Relaxed structures: P42/mnm IrO2(100) on Pm-3m NdHg(110)

3 cells of IrO2(100) on 2 of NdHg(110), with [01-1] along [1-10]; the film is strained by −1.8% and −1.8% in the plane and +2.4% along its normal. The learned potential PET-MAD placed the film on the substrate, for up to three pairs of terminations. DFT then relaxed up to 6 Å on each side of the interface, with the rest of the substrate held and the rest of the film rigid, and the same atoms of each slab alone.

The interface (10 Hg, 18 Ir, 10 Nd and 36 O atoms), relaxed in r2SCAN+rVV10:
74
Lattice="0 5.3741 0 -7.6001 0 0 0 0 40.32" pbc="T T F"
Nd -3.804 5.356 6.937
Nd -0.004 5.356 6.937
Hg -5.704 2.67 7.181
Hg -1.904 2.67 7.181
Hg -5.691 5.372 9.633
Hg -1.891 5.372 9.633
Nd -7.599 2.682 9.917
Nd -3.799 2.682 9.917
Nd -3.8 0 12.641
Nd 0 0 12.641
Hg -5.7 2.687 12.641
Hg -1.9 2.687 12.641
Hg -5.702 0.025 15.148
Nd -0.132 2.673 15.209
Hg -2.168 0.064 15.528
Nd -3.995 2.721 15.527
Hg -1.765 2.934 17.756
Nd -7.425 5.211 17.947
Hg -6.065 2.406 18.285
Nd -3.466 0.528 18.78
O -5.776 4.592 19.396
O -1.111 0.653 19.648
O -3.6 2.545 19.73
Ir -6.772 0.663 20.512
Ir -1.748 2.377 20.543
Ir -4.239 4.194 20.645
O -5.012 0.48 21.401
O -7.592 2.203 21.422
O -2.486 3.96 21.478
O -2.53 1.273 22.089
O -5.115 3.013 22.106
O -7.579 4.842 22.069
Ir -4.33 1.424 22.933
Ir -6.866 3.205 22.914
Ir -1.773 5.01 22.91
O -6.111 1.585 23.789
O -1.034 3.397 23.787
O -3.563 5.168 23.774
O -1.039 0.702 24.357
O -3.58 2.478 24.381
O -6.113 4.269 24.36
Ir -6.87 0.512 25.222
Ir -1.801 2.309 25.222
Ir -4.333 4.099 25.22
O -5.1 0.327 26.093
O -0.033 2.118 26.093
O -2.567 3.909 26.093
O -2.567 1.224 26.651
O -5.1 3.016 26.651
O -0.034 4.807 26.651
Ir -4.336 1.414 27.517
Ir -6.87 3.206 27.517
Ir -1.803 4.997 27.517
O -6.111 1.592 28.38
O -1.044 3.383 28.38
O -3.578 5.175 28.38
O -1.047 0.694 28.961
O -3.58 2.485 28.961
O -6.113 4.276 28.961
Ir -6.866 0.526 29.825
Ir -1.799 2.317 29.825
Ir -4.332 4.109 29.825
O -5.064 0.388 30.646
O -7.597 2.179 30.646
O -2.53 3.971 30.646
O -2.554 1.254 31.269
O -5.088 3.046 31.269
O -0.021 4.837 31.269
Ir -4.361 1.387 32.131
Ir -6.894 3.179 32.131
Ir -1.827 4.97 32.131
O -3.402 0.056 33.154
O -5.936 1.847 33.154
O -0.869 3.638 33.154

The strained slab of P42/mnm IrO2(100) alone (18 Ir and 36 O atoms), relaxed in r2SCAN+rVV10:
54
Lattice="0 5.3741 0 -7.6001 0 0 0 0 26.88" pbc="T T F"
O -0.944 0.833 6.761
O -3.478 2.624 6.761
O -6.011 4.415 6.761
Ir -6.878 0.501 7.685
Ir -1.812 2.292 7.685
Ir -4.345 4.084 7.685
O -5.05 0.398 8.5
O -7.583 2.189 8.5
O -2.516 3.98 8.5
O -2.491 1.324 9.223
O -5.024 3.116 9.223
O -7.558 4.907 9.223
Ir -4.325 1.418 9.983
Ir -6.859 3.209 9.983
Ir -1.792 5 9.984
O -6.112 1.582 10.838
O -1.045 3.373 10.838
O -3.578 5.165 10.838
O -1.041 0.693 11.448
O -3.574 2.484 11.448
O -6.107 4.275 11.448
Ir -6.862 0.519 12.295
Ir -1.795 2.311 12.295
Ir -4.329 4.102 12.295
O -5.092 0.334 13.162
O -0.025 2.126 13.162
O -2.559 3.917 13.162
O -2.559 1.232 13.721
O -5.092 3.023 13.721
O -0.025 4.815 13.721
Ir -4.328 1.422 14.587
Ir -6.861 3.213 14.587
Ir -1.795 5.005 14.587
O -6.103 1.599 15.45
O -1.036 3.391 15.45
O -3.57 5.182 15.45
O -1.039 0.701 16.031
O -3.572 2.493 16.031
O -6.105 4.284 16.031
Ir -6.858 0.533 16.895
Ir -1.791 2.325 16.895
Ir -4.324 4.116 16.895
O -5.055 0.396 17.716
O -7.589 2.187 17.716
O -2.522 3.978 17.716
O -2.546 1.262 18.339
O -5.079 3.053 18.339
O -0.013 4.845 18.339
Ir -4.352 1.395 19.201
Ir -6.886 3.187 19.201
Ir -1.819 4.978 19.201
O -3.394 0.063 20.223
O -5.928 1.855 20.223
O -0.861 3.646 20.223
